Relaxed structures from a DFT study of interstitial H in amorphous In-Ga-Zn oxide (In:Ga:Zn = 1:4:1)

They can include metastable forms and reference structures, such as a clean host or a free molecule. Learned potentials proposed many of the starting structures, and made any amorphous part.

A periodic cell (Ga48HIn12O102Zn12, charge -1), relaxed in r2SCAN:
175
Lattice="12.8658 0 0 0 12.8658 0 0 0 12.8658" pbc="T T T"
O 10.3 1.519 0.15
O 4.692 6.349 0.068
O 12.511 3.547 0.41
Ga 9.742 6.715 0.371
O 7.424 1.892 0.482
Ga 8.756 0.608 0.644
O 1.718 6.901 0.627
In 6.593 7.108 0.602
Zn 7.94 10.007 0.612
O 4.23 0.484 0.791
Ga 7.989 3.857 0.759
Zn 4.685 4.533 0.799
O 11.518 7.007 0.832
Ga 4.153 11.334 0.756
O 9.65 4.812 0.88
O 0.182 9.313 0.894
O 2.265 11.653 1.121
Zn 12.104 5.215 1.216
Ga 5.708 1.58 1.26
Ga 11.556 2.239 1.316
In 2.055 0.914 1.503
O 6.7 5.167 1.5
O 6.457 8.999 1.45
O 12.805 0.988 1.854
O 3.12 4.529 1.958
O 9.272 9.994 2.025
Ga 1.954 5.908 2.139
O 9.098 6.954 2.21
O 5.352 3.059 2.302
O 9.263 0.318 2.418
O 4.403 10.736 2.546
Ga 12.532 9.566 2.579
O 11.79 11.317 2.622
O 6.391 0.506 2.703
O 8.154 3.365 2.654
Ga 9.953 11.516 2.726
O 10.974 3.076 2.841
O 0.366 5.311 2.787
Ga 5.629 9.396 3.007
Zn 2.525 10.888 3.021
O 2.423 2.135 3.13
In 9.513 4.988 3.066
Ga 9.57 8.463 3.052
O 2.883 7.183 3.164
Ga 3.8 3.383 3.326
Ga 6.532 4.294 3.329
Ga 12.804 12.691 3.279
O 1.221 9.655 3.546
O 11.257 8.803 3.666
O 1.716 12.568 3.659
In 8.073 1.534 3.816
O 5.667 7.722 3.836
O 4.849 4.82 4.094
O 6.47 10.661 4.127
Ga 5.701 12.351 4.06
Ga 4.282 6.512 4.156
O 7.628 5.547 4.311
Ga 11.306 2.258 4.449
Ga 2.003 8.23 4.484
O 8.346 8.641 4.465
O 9.475 11.403 4.522
Ga 2.816 0.976 4.593
O 10.657 5.672 4.584
O 11.775 0.441 4.65
O 4.29 2.124 4.739
O 0.395 7.446 4.79
O 6.918 3.082 4.927
In 12.778 5.404 4.851
Ga 7.242 7.227 5.01
Ga 8.024 10.371 5.037
O 4.059 12.336 4.96
O 9.637 2.059 5.18
O 3.379 9.315 5.163
O 6.826 0.408 5.333
O 12.498 3.276 5.346
Ga 12.021 8.735 5.474
Ga 10.918 11.896 5.608
O 3.393 6.856 5.748
Ga 5.76 1.96 5.805
O 12.181 10.612 5.758
O 1.754 4.806 5.927
Zn 7.665 4.459 6.12
Ga 3.531 10.937 6.07
O 1.939 1.52 6.181
Ga 1.1 3.182 6.443
Ga 10.206 6.041 6.379
O 6.125 7.596 6.466
O 10.637 8.088 6.507
O 8.462 6.777 6.572
Ga 4.422 8.3 6.558
O 1.841 11.46 6.594
O 8.033 10.591 6.828
O 9.414 4.345 6.947
O 11.981 5.807 6.907
Ga 9.736 2.539 7
O 0.503 8.655 6.984
Zn 7.969 12.697 7.031
O 4.797 10.1 7.099
O 10.103 12.542 7.078
Ga 2.695 5.894 7.258
Zn 9.088 8.836 7.259
Ga 1.895 0.239 7.49
O 5.207 2.233 7.49
O 6.418 5.011 7.504
Ga 0.499 10.415 7.469
O 8.243 1.689 7.64
Ga 7.128 6.734 7.926
Ga 12.707 7.181 7.881
O 11.213 2.014 7.955
O 3.479 4.425 8.107
O 3.804 7.521 8.121
O 6.371 12.508 8.199
O 0.902 3.225 8.288
O 0.355 0.147 8.414
In 6.407 10.423 8.411
O 3.483 12.675 8.37
Ga 11.35 12.765 8.4
Ga 5.294 3.919 8.462
O 1.407 6.421 8.549
O 7.609 8.627 8.541
O 11.899 10.815 8.524
Ga 5.101 0.899 8.865
Ga 12.04 3.239 9.041
O 1.912 10.05 8.98
Ga 2.495 3.363 9.294
O 11.683 7.727 9.328
Ga 2.985 8.556 9.369
Ga 8.034 1.682 9.454
O 11.123 4.751 9.524
O 7.866 6.358 9.593
Ga 3.161 11.334 9.624
O 3.848 2.216 9.74
O 6.446 2.561 9.695
O 4.367 9.92 9.846
H 1.726 1.435 10.039
O 9.313 2.796 10.14
O 10.894 0.063 10.17
O 5.199 4.797 10.169
In 8.98 4.798 10.3
In 11.912 9.722 10.294
O 8.156 0.192 10.496
Zn 1.662 6.094 10.503
Ga 11.53 6.284 10.453
O 6.937 10.425 10.504
O 5.241 0.141 10.645
In 0.512 0.258 10.599
In 8.23 8.313 10.585
O 12.383 2.392 10.714
O 9.841 9.783 10.692
O 3.117 7.366 10.784
O 1.918 4.168 10.853
Zn 4.924 6.507 10.859
Zn 9.533 11.659 10.856
Zn 10.553 1.736 11.127
Ga 6.03 3.529 11.208
O 2.563 12.066 11.187
O 0.649 8.777 11.307
Ga 6.761 12.126 11.307
O 9.923 6.41 11.352
O 6.079 8.019 11.377
Ga 5.288 9.698 11.476
O 12.686 11.433 11.492
In 3.671 1.202 11.592
O 0.055 6.1 11.581
Ga 0.77 3.19 11.888
O 7.551 4.341 11.879
In 1.423 10.473 12.41
O 1.822 1.761 12.498
O 4.953 2.841 12.527
O 3.609 9.647 12.633
O 5.718 11.159 12.63
O 8.404 8.022 12.721
O 8.362 11.831 12.716
Ga 0.166 7.667 12.775
Zn 3.286 7.726 12.798

A periodic cell (Ga48HIn12O102Zn12, charge -1), relaxed in HSE06:
175
Lattice="12.8658 0 0 0 12.8658 0 0 0 12.8658" pbc="T T T"
O 4.699 6.354 0.062
O 10.307 1.501 0.153
O 12.51 3.542 0.395
Ga 9.751 6.706 0.378
O 7.43 1.896 0.503
Ga 8.756 0.607 0.647
O 1.717 6.917 0.648
In 6.591 7.112 0.585
Zn 7.961 9.998 0.615
Ga 4.154 11.327 0.74
O 4.245 0.476 0.78
Ga 7.978 3.864 0.766
Zn 4.678 4.533 0.797
O 11.527 6.995 0.827
O 9.632 4.814 0.899
O 0.177 9.323 0.9
O 2.269 11.659 1.112
Zn 12.133 5.21 1.22
Ga 5.708 1.582 1.261
Ga 11.565 2.234 1.309
In 2.067 0.909 1.493
O 6.701 5.182 1.496
O 6.477 8.986 1.452
O 12.822 0.987 1.839
O 3.122 4.534 1.966
O 9.283 9.998 2.034
Ga 1.962 5.913 2.148
O 9.124 6.967 2.215
O 5.356 3.066 2.296
O 9.238 0.312 2.424
O 4.396 10.705 2.52
Ga 12.53 9.579 2.582
O 11.789 11.328 2.626
O 6.382 0.53 2.724
O 8.149 3.383 2.666
Ga 9.953 11.524 2.729
O 10.975 3.056 2.833
O 0.38 5.316 2.8
Ga 5.639 9.402 2.995
Zn 2.523 10.895 3.004
O 2.456 2.111 3.112
In 9.499 5.006 3.064
Ga 9.578 8.472 3.063
O 2.883 7.177 3.181
Ga 3.809 3.378 3.319
Ga 6.53 4.308 3.325
Ga 12.807 12.704 3.268
O 1.226 9.654 3.533
O 11.266 8.809 3.67
O 1.712 12.568 3.658
In 8.067 1.554 3.815
O 5.657 7.744 3.853
O 4.849 4.826 4.077
O 6.477 10.678 4.107
Ga 5.711 12.367 4.077
Ga 4.286 6.517 4.164
O 7.618 5.564 4.306
Ga 11.298 2.26 4.446
Ga 1.995 8.236 4.474
O 8.339 8.65 4.463
O 9.486 11.394 4.522
O 11.773 0.443 4.636
Ga 2.818 0.97 4.587
O 10.66 5.656 4.572
O 4.284 2.128 4.746
O 0.4 7.448 4.809
O 6.912 3.092 4.927
In 12.778 5.405 4.854
O 4.058 12.323 4.95
Ga 7.234 7.239 5.014
Ga 8.023 10.38 5.026
O 9.634 2.049 5.18
O 3.357 9.298 5.194
O 6.824 0.427 5.34
O 12.496 3.272 5.339
Ga 12.02 8.735 5.486
Ga 10.928 11.897 5.6
Ga 5.754 1.976 5.805
O 3.414 6.834 5.759
O 12.18 10.609 5.772
O 1.741 4.796 5.933
Zn 7.663 4.475 6.112
Ga 3.53 10.928 6.072
O 1.935 1.509 6.17
Ga 1.093 3.17 6.437
Ga 10.204 6.042 6.36
O 6.125 7.589 6.477
O 10.624 8.088 6.493
O 8.462 6.777 6.563
Ga 4.42 8.291 6.564
O 1.846 11.45 6.605
O 8.024 10.593 6.815
O 9.418 4.344 6.918
O 11.972 5.817 6.892
Ga 9.735 2.544 6.998
O 0.481 8.652 7.004
Zn 7.963 12.706 7.037
O 4.806 10.095 7.09
O 10.114 12.532 7.072
Ga 2.688 5.889 7.25
Zn 9.081 8.842 7.252
Ga 1.888 0.233 7.482
O 5.214 2.242 7.494
O 6.439 5.014 7.523
Ga 0.5 10.409 7.481
O 8.26 1.685 7.66
Ga 7.149 6.736 7.928
Ga 12.702 7.169 7.886
O 11.206 2.022 7.959
O 3.495 4.438 8.104
O 3.775 7.535 8.118
O 6.362 12.507 8.203
O 0.915 3.192 8.284
O 0.344 0.149 8.397
In 6.407 10.427 8.394
O 3.469 12.678 8.375
Ga 11.343 12.762 8.397
Ga 5.306 3.926 8.461
O 1.394 6.386 8.535
O 7.605 8.631 8.539
O 11.915 10.816 8.547
Ga 5.088 0.902 8.862
Ga 12.054 3.23 9.044
O 1.915 10.056 8.986
Ga 2.506 3.389 9.282
O 11.691 7.711 9.34
Ga 2.997 8.576 9.374
Ga 8.027 1.69 9.467
O 11.139 4.739 9.529
O 7.91 6.373 9.588
Ga 3.154 11.343 9.634
O 3.81 2.2 9.736
O 6.431 2.553 9.697
O 4.362 9.93 9.844
H 1.714 1.371 10.104
O 10.888 0.063 10.165
O 9.295 2.807 10.159
O 5.209 4.796 10.168
In 8.986 4.804 10.322
In 11.899 9.708 10.297
O 8.142 0.198 10.506
Zn 1.658 6.099 10.489
Ga 11.538 6.267 10.462
O 6.928 10.428 10.48
O 5.226 0.146 10.639
In 0.476 0.224 10.575
In 8.217 8.325 10.578
O 12.385 2.383 10.714
O 9.834 9.776 10.687
O 1.899 4.166 10.833
O 3.112 7.373 10.776
Zn 4.912 6.506 10.861
Zn 9.529 11.661 10.88
Zn 10.551 1.742 11.126
Ga 6.031 3.526 11.207
O 2.564 12.045 11.205
O 0.632 8.794 11.322
Ga 6.744 12.123 11.283
O 9.946 6.369 11.373
O 6.079 8.025 11.369
Ga 5.282 9.698 11.467
O 12.671 11.425 11.492
In 3.666 1.198 11.589
O 0.068 6.118 11.582
Ga 0.778 3.171 11.881
O 7.549 4.33 11.88
In 1.407 10.483 12.414
O 1.875 1.81 12.529
O 4.959 2.84 12.523
O 3.612 9.647 12.624
O 5.719 11.155 12.611
O 8.404 7.995 12.704
O 8.374 11.83 12.717
Ga 0.169 7.675 12.783
Zn 3.281 7.727 12.791

A periodic cell (Ga48HIn12O102Zn12, charge -1), relaxed in r2SCAN:
175
Lattice="12.8658 0 0 0 12.8658 0 0 0 12.8658" pbc="T T T"
O 10.202 1.594 0.017
O 4.675 6.244 0.091
Ga 9.708 6.697 0.338
O 7.413 1.904 0.5
O 12.559 3.591 0.498
O 1.68 6.654 0.521
Ga 8.722 0.591 0.579
In 6.567 7.077 0.59
Zn 7.918 10.01 0.626
O 4.404 0.399 0.73
Ga 7.982 3.825 0.754
Zn 4.652 4.432 0.789
O 11.507 6.89 0.816
Ga 4.177 11.377 0.807
O 9.651 4.798 0.89
O 0.303 9.134 0.975
O 2.342 11.425 1.11
Ga 11.347 2.25 1.249
Ga 5.718 1.535 1.295
O 6.728 5.143 1.514
Zn 11.856 5.135 1.474
O 6.494 8.952 1.479
O 12.803 1.334 1.934
In 1.354 2.961 1.856
O 3.009 4.399 1.941
O 9.316 10.048 1.995
Ga 1.978 5.941 2.154
O 9.132 6.973 2.2
O 9.367 0.364 2.329
O 5.291 3.048 2.31
O 11.927 11.416 2.474
Ga 12.631 9.649 2.589
O 4.525 10.836 2.638
O 6.441 0.482 2.732
O 8.151 3.338 2.667
Ga 10.073 11.561 2.674
O 10.977 3.203 2.802
O 0.488 5.011 2.764
Ga 9.601 8.507 3.003
Ga 5.689 9.42 3.022
Zn 2.561 10.98 3.004
In 9.425 5.02 3.109
O 2.898 7.194 3.133
Ga 0.109 12.812 3.115
Ga 6.531 4.252 3.317
Ga 3.857 3.352 3.521
O 11.283 8.898 3.612
O 1.275 9.714 3.617
O 2.213 2.501 3.664
O 1.784 12.615 3.728
In 8.078 1.473 3.803
O 5.693 7.736 3.841
Ga 5.67 12.28 4.036
O 4.848 4.844 4.08
O 6.564 10.642 4.146
Ga 4.308 6.552 4.157
O 7.611 5.536 4.305
Ga 11.335 2.249 4.378
O 11.851 0.447 4.513
O 10.706 5.709 4.525
Ga 2.011 8.255 4.529
O 8.421 8.644 4.464
O 9.575 11.448 4.473
O 0.391 7.4 4.625
Ga 2.804 0.947 4.69
O 4.393 1.948 4.684
O 6.886 3.036 4.928
In 12.816 5.36 4.864
Ga 7.289 7.241 5
Ga 8.139 10.404 5.016
O 9.672 1.986 5.11
O 4.095 12.303 5.058
O 3.374 9.325 5.246
O 6.869 0.333 5.336
O 12.521 3.248 5.321
Ga 12.029 8.722 5.388
Ga 11.027 11.958 5.564
O 3.372 6.866 5.713
O 12.191 10.582 5.75
Ga 5.811 1.838 5.853
O 1.795 4.787 5.904
Zn 7.662 4.405 6.092
Ga 3.535 10.957 6.184
O 2.006 1.494 6.323
Ga 10.229 5.995 6.341
Ga 1.15 3.146 6.416
O 6.131 7.533 6.433
O 10.709 8.049 6.499
Ga 4.451 8.299 6.548
O 8.5 6.762 6.56
O 1.82 11.495 6.672
O 9.447 4.278 6.785
O 0.568 8.608 6.846
O 8.14 10.608 6.817
Ga 9.748 2.463 6.935
O 12.012 5.753 6.867
Zn 8.016 12.651 7.019
O 4.849 10.067 7.124
O 10.27 12.592 7.075
Ga 2.723 5.877 7.236
Zn 9.151 8.821 7.25
Ga 0.529 10.352 7.414
O 5.142 2.176 7.499
O 6.469 4.966 7.501
O 8.229 1.659 7.584
Ga 1.907 0.241 7.667
Ga 12.713 7.179 7.784
O 11.243 2.047 7.899
Ga 7.138 6.73 7.897
O 3.507 4.396 8.078
O 3.869 7.454 8.093
O 6.413 12.52 8.233
O 0.897 3.322 8.259
O 3.552 12.526 8.343
Ga 5.314 3.886 8.412
In 6.444 10.433 8.419
Ga 11.509 12.775 8.442
O 1.411 6.441 8.474
O 7.631 8.621 8.485
O 12.034 10.846 8.539
O 0.478 0.32 8.763
Ga 5.038 0.842 8.922
Ga 11.977 3.415 8.855
O 1.931 9.948 8.981
Ga 2.484 3.419 9.302
O 10.901 4.882 9.252
O 11.709 7.716 9.251
Ga 3.083 8.523 9.334
Ga 7.96 1.596 9.404
O 7.778 6.363 9.598
O 6.335 2.44 9.687
Ga 3.123 11.284 9.672
O 3.472 1.957 9.764
O 4.385 9.896 9.851
O 9.205 2.774 10.06
O 5.187 4.693 10.144
O 10.887 0.04 10.181
In 8.895 4.78 10.243
Ga 11.423 6.27 10.327
In 11.931 9.623 10.269
Zn 1.622 6.226 10.418
O 8.121 0.147 10.499
O 6.946 10.362 10.508
O 12.216 2.842 10.614
In 8.178 8.333 10.568
O 9.828 9.739 10.588
O 5.192 0.095 10.687
O 3.18 7.309 10.731
O 1.992 4.296 10.831
Zn 4.949 6.407 10.841
Zn 9.503 11.611 10.778
In 0.296 0.16 11.028
Zn 10.585 1.801 10.974
Ga 6.028 3.45 11.209
O 2.487 12.061 11.19
O 9.893 6.371 11.328
O 0.624 8.472 11.311
Ga 6.714 12.065 11.321
O 12.807 5.787 11.431
O 6.066 7.938 11.389
Ga 5.235 9.603 11.505
Ga 0.391 3.917 11.65
O 12.637 11.081 11.573
In 3.605 1.128 11.748
O 7.532 4.309 11.869
In 1.491 10.306 12.446
O 4.939 2.816 12.522
O 3.616 9.466 12.599
O 5.703 11.035 12.636
H 1.28 1.501 12.691
Zn 3.253 7.591 12.747
O 8.395 8.002 12.709
O 8.311 11.812 12.706
O 1.991 2.173 12.827
Ga 0.138 7.558 12.837

A periodic cell (Ga48HIn12O102Zn12, charge -1), relaxed in HSE06:
175
Lattice="12.8658 0 0 0 12.8658 0 0 0 12.8658" pbc="T T T"
O 10.22 1.58 0.025
O 2.065 2.137 0.014
O 4.681 6.252 0.092
Ga 9.718 6.691 0.344
O 7.431 1.913 0.523
O 12.589 3.591 0.496
O 1.676 6.689 0.55
Ga 8.731 0.596 0.585
In 6.567 7.08 0.575
Zn 7.921 10.016 0.634
O 4.455 0.373 0.705
Ga 7.981 3.836 0.76
Zn 4.644 4.43 0.781
O 11.52 6.875 0.806
Ga 4.191 11.355 0.789
O 9.646 4.803 0.913
O 0.271 9.169 0.97
O 2.359 11.424 1.091
Ga 11.367 2.253 1.24
Ga 5.727 1.54 1.29
Zn 11.869 5.128 1.489
O 6.734 5.158 1.51
O 6.515 8.934 1.491
In 1.377 2.945 1.844
O 12.811 1.346 1.944
O 3.003 4.398 1.932
O 9.318 10.056 2.005
Ga 1.979 5.933 2.158
O 9.161 6.986 2.204
O 9.341 0.356 2.339
O 5.295 3.05 2.307
O 11.919 11.43 2.485
Ga 12.622 9.667 2.593
O 4.522 10.804 2.614
O 6.434 0.507 2.75
O 8.146 3.36 2.68
Ga 10.068 11.57 2.685
O 10.973 3.194 2.789
O 0.495 5.013 2.776
Ga 9.603 8.52 3.013
Ga 5.698 9.421 3.019
Zn 2.563 10.996 2.981
In 9.409 5.041 3.11
Ga 0.103 12.824 3.12
O 2.891 7.173 3.156
Ga 6.527 4.267 3.309
Ga 3.869 3.343 3.515
O 2.235 2.491 3.64
O 11.288 8.903 3.616
O 1.283 9.714 3.589
O 1.775 12.618 3.726
In 8.067 1.498 3.802
O 5.678 7.753 3.865
O 4.843 4.847 4.055
O 6.571 10.66 4.128
Ga 5.682 12.298 4.051
Ga 4.309 6.552 4.172
O 7.598 5.555 4.298
Ga 11.324 2.255 4.37
O 11.843 0.455 4.51
O 10.707 5.693 4.514
Ga 1.998 8.261 4.503
O 8.409 8.653 4.462
O 9.586 11.438 4.481
O 0.39 7.403 4.639
Ga 2.798 0.947 4.685
O 4.386 1.942 4.693
O 6.874 3.047 4.928
In 12.818 5.361 4.868
Ga 7.28 7.253 5.008
Ga 8.137 10.413 5.01
O 4.088 12.282 5.035
O 9.663 1.979 5.101
O 6.864 0.352 5.34
O 12.52 3.247 5.302
O 3.35 9.289 5.269
Ga 12.024 8.724 5.399
Ga 11.039 11.958 5.566
O 3.402 6.826 5.739
O 12.199 10.581 5.754
Ga 5.805 1.852 5.856
O 1.777 4.771 5.917
Zn 7.644 4.424 6.091
Ga 3.534 10.934 6.163
O 1.991 1.485 6.313
Ga 10.223 5.992 6.325
Ga 1.124 3.134 6.423
O 6.134 7.532 6.449
O 10.693 8.05 6.485
O 8.497 6.759 6.553
Ga 4.444 8.275 6.562
O 1.831 11.473 6.673
O 9.437 4.277 6.75
O 8.131 10.612 6.806
Ga 9.74 2.469 6.925
O 12.003 5.766 6.851
O 0.548 8.601 6.859
Zn 7.998 12.655 7.027
O 4.846 10.055 7.111
O 10.3 12.583 7.081
Ga 2.716 5.852 7.238
Zn 9.146 8.828 7.248
Ga 0.539 10.338 7.426
O 5.152 2.181 7.506
O 6.47 4.97 7.522
Ga 1.895 0.224 7.648
O 8.242 1.65 7.599
Ga 12.709 7.171 7.79
O 11.235 2.083 7.878
Ga 7.154 6.729 7.901
O 3.502 4.388 8.102
O 3.852 7.455 8.105
O 6.39 12.503 8.224
O 0.886 3.309 8.265
Ga 5.312 3.887 8.427
In 6.436 10.426 8.401
O 3.532 12.538 8.353
O 1.401 6.418 8.466
O 7.63 8.625 8.484
O 12.033 10.809 8.543
Ga 11.518 12.719 8.46
O 0.47 0.29 8.739
Ga 11.952 3.437 8.841
Ga 5.031 0.839 8.921
O 1.936 9.946 8.979
O 10.885 4.914 9.225
Ga 2.471 3.396 9.309
O 11.724 7.721 9.262
Ga 3.084 8.529 9.341
Ga 7.966 1.609 9.415
O 7.819 6.377 9.595
O 6.339 2.444 9.688
Ga 3.119 11.284 9.667
O 3.486 1.961 9.783
O 4.38 9.895 9.844
O 9.198 2.787 10.077
O 10.864 0.03 10.171
O 5.205 4.697 10.153
In 8.903 4.787 10.259
Ga 11.419 6.274 10.324
In 11.927 9.625 10.285
Zn 1.631 6.203 10.402
O 8.106 0.145 10.489
O 6.943 10.359 10.481
O 12.156 2.91 10.607
In 8.167 8.346 10.563
O 9.826 9.728 10.601
O 5.197 0.097 10.68
O 3.169 7.309 10.731
O 1.97 4.272 10.833
Zn 4.935 6.407 10.85
Zn 9.497 11.61 10.798
Zn 10.589 1.789 10.968
In 0.311 0.188 11.061
Ga 6.038 3.446 11.209
O 2.52 12.036 11.2
O 9.912 6.335 11.349
O 0.615 8.495 11.331
Ga 6.709 12.056 11.299
O 12.814 5.803 11.414
O 6.066 7.941 11.383
Ga 5.229 9.599 11.49
O 12.649 11.094 11.549
Ga 0.354 3.944 11.633
In 3.617 1.106 11.75
O 7.538 4.3 11.872
In 1.481 10.327 12.443
O 4.962 2.811 12.526
O 3.621 9.471 12.589
O 5.723 11.013 12.621
H 1.322 1.533 12.665
Zn 3.251 7.597 12.744
O 8.392 7.974 12.695
O 8.321 11.821 12.702
Ga 0.139 7.584 12.853

A periodic cell (Ga48HIn12O102Zn12, charge -1), relaxed in r2SCAN:
175
Lattice="12.8658 0 0 0 12.8658 0 0 0 12.8658" pbc="T T T"
O 10.179 1.509 0.074
O 4.672 6.297 0.059
O 12.139 3.577 0.176
Ga 9.713 6.737 0.357
O 7.332 1.898 0.492
Ga 8.659 0.602 0.613
O 1.708 6.882 0.598
In 6.567 7.094 0.584
Zn 7.883 10.026 0.625
O 4.356 0.326 0.701
Ga 7.91 3.857 0.761
O 9.538 4.846 0.844
O 11.501 7.038 0.817
Ga 4.256 11.263 0.781
Zn 4.65 4.501 0.858
O 0.285 9.289 0.91
Zn 12.138 5.253 1.036
H 2.12 12.516 1.029
O 2.288 11.564 1.099
Ga 5.637 1.54 1.313
Ga 11.299 2.332 1.278
O 6.646 5.164 1.53
O 6.478 8.952 1.499
In 1.541 2.999 1.714
O 12.756 1.411 1.951
O 9.283 10.068 1.996
O 3.216 4.701 2.2
Ga 1.974 6.06 2.185
O 9.125 6.996 2.205
O 5.272 3.058 2.347
O 9.27 0.355 2.371
O 11.892 11.47 2.495
O 8.121 3.356 2.648
Ga 12.63 9.711 2.561
O 4.417 10.69 2.561
O 6.386 0.496 2.745
O 0.455 5.107 2.654
Ga 10.037 11.576 2.678
O 10.865 3.189 2.858
In 9.517 5.015 3.04
Ga 9.602 8.526 3
Ga 5.662 9.388 3.045
Ga 0.045 0.033 3.12
O 2.925 7.315 3.169
Zn 2.634 11.041 3.235
Ga 6.556 4.287 3.348
Ga 3.881 3.449 3.595
O 11.289 8.941 3.587
O 1.274 9.773 3.596
O 1.774 12.722 3.622
O 2.23 2.601 3.666
In 8.081 1.52 3.81
O 5.691 7.722 3.873
Ga 4.289 6.527 4.149
O 6.507 10.671 4.137
Ga 5.694 12.354 4.118
O 4.949 4.851 4.268
O 7.68 5.545 4.297
Ga 11.312 2.274 4.406
O 10.709 5.723 4.536
Ga 2.01 8.308 4.534
O 8.401 8.663 4.454
O 9.547 11.453 4.48
O 11.846 0.474 4.576
Ga 2.781 1.035 4.641
O 0.398 7.436 4.587
O 4.41 1.957 4.708
In 12.811 5.392 4.795
O 6.936 3.057 4.957
Ga 7.295 7.233 4.998
Ga 8.098 10.413 4.997
O 4.029 12.264 4.963
O 9.662 1.999 5.173
O 12.506 3.291 5.32
O 3.348 9.37 5.292
O 6.876 0.368 5.368
Ga 12.021 8.72 5.365
Ga 10.998 11.956 5.564
O 3.383 6.89 5.726
O 12.168 10.588 5.751
Ga 5.832 1.9 5.872
O 1.771 4.845 5.927
Zn 7.718 4.454 6.101
Ga 3.545 10.994 6.239
O 2 1.539 6.294
Ga 10.259 6.029 6.341
Ga 1.129 3.196 6.407
O 6.165 7.572 6.455
O 10.684 8.067 6.453
O 8.507 6.752 6.56
Ga 4.464 8.299 6.561
O 1.791 11.529 6.614
O 0.53 8.608 6.83
O 8.122 10.613 6.799
O 9.483 4.321 6.876
O 12.039 5.797 6.881
Ga 9.762 2.511 6.984
Zn 8.052 12.688 7.042
O 4.873 10.076 7.124
O 10.223 12.575 7.079
Zn 9.145 8.823 7.214
Ga 2.741 5.909 7.25
Ga 0.514 10.362 7.373
O 5.165 2.202 7.517
O 6.483 4.974 7.511
Ga 1.933 0.261 7.604
O 8.244 1.7 7.635
Ga 12.737 7.192 7.833
Ga 7.16 6.732 7.908
O 11.245 2.019 7.953
O 3.499 4.399 8.071
O 3.925 7.417 8.111
O 6.421 12.523 8.21
O 0.915 3.311 8.257
O 3.573 12.473 8.251
Ga 5.316 3.913 8.418
In 6.497 10.427 8.366
Ga 11.464 12.854 8.418
O 7.688 8.617 8.5
O 12.065 10.922 8.537
O 1.49 6.571 8.565
O 0.494 0.368 8.685
O 1.928 9.892 8.831
Ga 5.055 0.829 8.901
Ga 12.078 3.271 9.02
Ga 2.506 3.384 9.276
O 11.694 7.731 9.272
Ga 2.922 8.373 9.303
Ga 7.963 1.648 9.446
O 11.091 4.745 9.513
Ga 3.131 11.178 9.543
O 7.808 6.345 9.606
O 3.475 1.893 9.686
O 6.311 2.422 9.738
O 4.308 9.783 9.841
O 9.218 2.798 10.13
O 10.923 0.077 10.188
O 5.121 4.684 10.155
In 8.937 4.801 10.335
In 11.91 9.719 10.254
Ga 11.507 6.291 10.413
O 6.919 10.371 10.45
O 8.134 0.154 10.474
O 12.413 2.368 10.634
Zn 1.635 6.038 10.55
In 8.23 8.313 10.569
O 9.838 9.792 10.618
O 5.171 0.036 10.662
In 0.371 0.19 10.802
O 1.878 4.127 10.832
Zn 4.93 6.423 10.843
O 3.117 7.274 10.783
Zn 9.55 11.67 10.858
O 2.414 11.956 11.024
Zn 10.555 1.812 11.072
Ga 5.952 3.446 11.24
O 9.902 6.441 11.321
O 0.653 8.725 11.256
Ga 6.741 12.066 11.285
O 6.069 7.949 11.366
Ga 5.271 9.623 11.418
O 0.005 6.104 11.583
O 12.574 11.297 11.602
In 3.586 1.066 11.683
Ga 0.766 3.113 11.942
O 7.454 4.318 11.872
O 1.538 1.392 12.082
In 1.451 10.397 12.335
O 4.824 2.812 12.544
O 3.603 9.628 12.633
O 5.799 10.999 12.622
O 8.382 8.035 12.708
O 8.33 11.823 12.688
Ga 0.154 7.686 12.759
Zn 3.296 7.698 12.765
